Relaxed structures: Os(0001) on BeO(11−20) (wurtzite structure)

The metal film is strained to fit the substrate, and the learned potential PET-MAD placed it. DFT then relaxed the substrate's upper half and the film's two nearest planes, with the rest of the film rigid.

The substrate's slab alone (28 Be and 28 O atoms), relaxed in r2SCAN+rVV10:
56
Lattice="-4.6535 0 0 0 -8.7249 0 0 0 27.6478" pbc="T T F"
O -1.571 -8.158 5.5
O -3.082 -5.976 5.502
O -1.571 -3.795 5.5
O -3.082 -1.614 5.502
Be -1.718 -6.655 5.68
Be -2.934 -4.474 5.682
Be -1.718 -2.292 5.68
Be -2.934 -0.111 5.682
O -3.874 -8.192 6.801
Be -3.893 -6.544 6.768
O -0.779 -6.011 6.801
Be -0.759 -4.363 6.768
O -3.874 -3.829 6.801
Be -3.893 -2.181 6.768
O -0.779 -1.649 6.801
Be -0.759 0 6.768
O -1.545 -8.197 8.163
Be -1.554 -6.552 8.177
O -3.108 -6.016 8.164
Be -3.098 -4.371 8.178
O -1.545 -3.835 8.163
Be -1.554 -2.189 8.177
O -3.108 -1.654 8.164
Be -3.098 -0.008 8.178
O -3.878 -8.196 9.509
Be -3.878 -6.549 9.509
O -0.775 -6.015 9.509
Be -0.775 -4.368 9.509
O -3.878 -3.834 9.509
Be -3.878 -2.186 9.509
O -0.775 -1.653 9.509
Be -0.775 -0.005 9.509
Be -1.555 -6.552 10.84
Be -3.099 -4.37 10.841
Be -1.555 -2.189 10.84
Be -3.099 -0.008 10.841
O -1.545 -8.198 10.855
O -3.108 -6.016 10.856
O -1.545 -3.835 10.855
O -3.108 -1.654 10.856
O -3.874 -8.192 12.217
Be -3.893 -6.544 12.25
O -0.779 -6.011 12.217
Be -0.76 -4.363 12.25
O -3.874 -3.83 12.217
Be -3.893 -2.182 12.25
O -0.779 -1.649 12.217
Be -0.76 -0.001 12.25
Be -1.719 -6.657 13.334
Be -2.933 -4.476 13.334
Be -1.719 -2.294 13.334
Be -2.933 -0.113 13.334
O -1.572 -8.159 13.517
O -3.082 -5.977 13.517
O -1.572 -3.796 13.517
O -3.082 -1.615 13.517

The strained film alone (24 Os atoms), relaxed in r2SCAN+rVV10:
24
Lattice="-4.6535 0 0 0 -8.7249 0 0 0 27.6478" pbc="T T F"
Os -0.902 -8.355 15.899
Os -3.229 -6.901 15.899
Os -0.902 -5.447 15.899
Os -3.229 -3.993 15.899
Os -0.902 -2.539 15.899
Os -3.229 -1.085 15.899
Os -3.978 -8.356 17.954
Os -1.651 -6.902 17.954
Os -3.978 -5.448 17.954
Os -1.651 -3.994 17.954
Os -3.978 -2.54 17.954
Os -1.651 -1.085 17.954
Os -0.907 -8.355 20.061
Os -3.234 -6.901 20.061
Os -0.907 -5.447 20.061
Os -3.234 -3.993 20.061
Os -0.907 -2.539 20.061
Os -3.234 -1.084 20.061
Os -4.01 -8.355 22.216
Os -1.683 -6.901 22.216
Os -4.01 -5.447 22.216
Os -1.683 -3.993 22.216
Os -4.01 -2.539 22.216
Os -1.683 -1.084 22.216
